Relaxed structures: CdAlSbSe

In CdAlSbSe, every Cd atom was replaced by Zn or Hg. Each began in the structure of CdAlSbSe, and the atoms and the lattice relaxed within its symmetry.

CdAlSbSe (R3m), relaxed in PBEsol (VASP):
{"group": "R3m", "cell": {"a": 4.335, "c": 21.098}, "sites": [["Al", "3a", 0, 0, 0.4952], ["Cd", "3a", 0, 0, 0.0005], ["Sb", "3a", 0, 0, 0.8697], ["Se", "3a", 0, 0, 0.3799]]}

CdAlSbSe (R3m), relaxed in PBEsol+U (Quantum ESPRESSO):
{"group": "R3m", "cell": {"a": 4.324, "c": 21.066}, "sites": [["Al", "3a", 0, 0, 0.4953], ["Cd", "3a", 0, 0, 0.0004], ["Sb", "3a", 0, 0, 0.8696], ["Se", "3a", 0, 0, 0.38]]}

CdAlSbSe (R3m), relaxed in vdW-DF-cx (SIESTA):
{"group": "R3m", "cell": {"a": 4.362, "c": 21.266}, "sites": [["Al", "3a", 0, 0, 0.5044], ["Cd", "3a", 0, 0, 0.9999], ["Sb", "3a", 0, 0, 0.1304], ["Se", "3a", 0, 0, 0.62]]}

ZnAlSbSe (R3m), relaxed in PBEsol (VASP):
{"group": "R3m", "cell": {"a": 4.209, "c": 20.306}, "sites": [["Al", "3a", 0, 0, 0.5055], ["Sb", "3a", 0, 0, 0.1256], ["Se", "3a", 0, 0, 0.6257], ["Zn", "3a", 0, 0, 0.9979]]}

ZnAlSbSe (R3m), relaxed in PBEsol+U (Quantum ESPRESSO):
{"group": "R3m", "cell": {"a": 4.2, "c": 20.275}, "sites": [["Al", "3a", 0, 0, 0.5053], ["Sb", "3a", 0, 0, 0.1258], ["Se", "3a", 0, 0, 0.6256], ["Zn", "3a", 0, 0, 0.9979]]}

HgAlSbSe (R3m), relaxed in PBEsol+U (Quantum ESPRESSO):
{"group": "R3m", "cell": {"a": 4.351, "c": 21.1}, "sites": [["Al", "3a", 0, 0, 0.504], ["Hg", "3a", 0, 0, 0.0018], ["Sb", "3a", 0, 0, 0.1307], ["Se", "3a", 0, 0, 0.6182]]}

HgAlSbSe (R3m), relaxed in r2SCAN (VASP):
{"group": "R3m", "cell": {"a": 4.377, "c": 21.295}, "sites": [["Al", "3a", 0, 0, 0.5041], ["Hg", "3a", 0, 0, 0.0031], ["Sb", "3a", 0, 0, 0.1309], ["Se", "3a", 0, 0, 0.6166]]}

HgAlSbSe (R3m), relaxed in HSE06 (VASP):
{"group": "R3m", "cell": {"a": 4.371, "c": 21.23}, "sites": [["Al", "3a", 0, 0, 0.4961], ["Hg", "3a", 0, 0, 0.9973], ["Sb", "3a", 0, 0, 0.869], ["Se", "3a", 0, 0, 0.3829]]}

HgAlSbSe (R3m), relaxed in vdW-DF-cx (SIESTA):
{"group": "R3m", "cell": {"a": 4.386, "c": 21.276}, "sites": [["Al", "3a", 0, 0, 0.5038], ["Hg", "3a", 0, 0, 0.0016], ["Sb", "3a", 0, 0, 0.1308], ["Se", "3a", 0, 0, 0.6185]]}

ZnAlSbSe (R3m), held on the lattice of CdAlSbSe, relaxed in PBEsol (VASP):
{"group": "R3m", "cell": {"a": 4.335, "c": 21.098}, "sites": [["Al", "3a", 0, 0, 0.4946], ["Sb", "3a", 0, 0, 0.8739], ["Se", "3a", 0, 0, 0.3759], ["Zn", "3a", 0, 0, 0.0009]]}

ZnAlSbSe (R3m), held on the lattice of CdAlSbSe, relaxed in PBEsol+U (Quantum ESPRESSO):
{"group": "R3m", "cell": {"a": 4.324, "c": 21.066}, "sites": [["Al", "3a", 0, 0, 0.4947], ["Sb", "3a", 0, 0, 0.8737], ["Se", "3a", 0, 0, 0.376], ["Zn", "3a", 0, 0, 0.0009]]}

ZnAlSbSe (R3m), held on the lattice of CdAlSbSe, relaxed in HSE06 (VASP):
{"group": "R3m", "cell": {"a": 4.35, "c": 21.263}, "sites": [["Al", "3a", 0, 0, 0.495], ["Sb", "3a", 0, 0, 0.8729], ["Se", "3a", 0, 0, 0.3772], ["Zn", "3a", 0, 0, 0.0002]]}
